Relaxed structures: amorphous Ta53Si47 oxide

A learned potential made each cell by melting and quenching, and DFT then relaxed it at 0 K.

A cell of the glass, with its volume free (O68Si14Ta16), relaxed in r2SCAN+rVV10:
98
Lattice="11.5499 0 0 0 11.5499 0 0 0 11.5499" pbc="T T T"
Ta 5.301 2.18 0.098
O 3.549 5.49 0.074
O 8.687 7.093 0.1
Ta 9.463 8.763 0.122
Si 0.772 8.881 0.249
Ta 2.587 3.809 0.255
O 11.139 7.761 0.283
Si 4.625 6.447 0.754
Ta 7.392 6.023 1.163
O 6.787 2.587 1.251
Si 8.332 3.062 1.392
O 11.227 0.875 1.487
O 3.892 7.645 1.478
O 3.897 2.736 1.551
O 5.611 5.56 1.709
O 1.524 9.138 1.657
O 1.648 4.241 1.828
O 9.332 9.359 1.92
O 8.353 4.614 1.977
O 9.14 2.124 2.419
O 7.431 7.565 2.364
O 6.941 10.279 2.394
Ta 2.979 8.7 2.744
Si 7.953 9.054 2.737
O 4.399 9.92 2.731
Si 10.608 1.574 2.824
O 2.426 0.64 2.944
O 5.323 0.818 2.965
Si 5.648 10.816 3.21
O 11.545 2.79 3.304
Si 1.213 3.833 3.335
Ta 3.653 1.78 3.371
O 2.633 6.966 3.57
O 2.557 3.266 4.03
O 10.424 0.598 4.112
O 0.676 5.169 4.08
O 8.223 9.099 4.331
O 2.401 9.476 4.395
Si 1.542 6.412 4.611
O 5.957 10.492 4.78
O 0.533 7.647 4.967
O 4.155 1.453 5.352
Si 1.272 9.05 5.443
Si 7.355 9.973 5.406
O 0.295 10.322 5.574
O 8.291 11.277 5.698
Ta 10.203 11.282 5.798
O 2.409 5.822 5.897
O 5.678 3.613 6.631
O 7.004 8.991 6.624
O 6.617 6.303 6.745
O 9.786 9.611 6.749
O 1.977 8.521 6.793
Ta 4.642 2 7.028
O 10.436 0.843 7.288
O 3.189 3.226 7.452
Si 6.041 4.955 7.479
Ta 2.775 5.06 7.534
Si 7.178 7.641 7.488
O 6.301 1.148 7.586
O 8.731 7.41 7.906
O 0.86 4.415 7.954
O 4.569 5.46 8.019
Ta 10.165 8.654 8.269
O 3.904 0.866 8.526
O 7.161 4.536 8.564
O 11.435 7.232 8.575
O 0.336 9.67 8.574
Si 9.728 1.179 8.734
O 9.231 2.697 8.734
Ta 1.805 8.519 8.692
O 3.287 9.671 8.734
O 2.175 6.44 8.804
O 6.344 7.979 8.846
O 8.411 0.254 8.963
Si 6.821 0.628 9.033
Ta 0.306 5.476 9.327
O 5.981 10.824 9.469
O 9.999 5.153 9.689
O 9.475 9.356 9.815
O 10.84 0.941 9.91
Ta 8.476 4.058 9.879
Ta 3.814 11.108 9.906
O 6.57 1.831 10.141
Ta 6.098 8.919 10.472
O 4.098 3.187 10.623
O 1.768 8.422 10.638
O 2.081 11.335 10.662
O 1.191 4.73 10.752
O 4.448 9.53 11.005
O 7.306 4.941 11.112
Ta 0.473 0.617 11.328
O 1.489 2.208 11.426
O 5.83 7.195 11.423
O 4.612 0.499 11.493
O 9.016 3.028 11.454
O 7.554 9.467 11.452
O 11.392 10.215 11.542
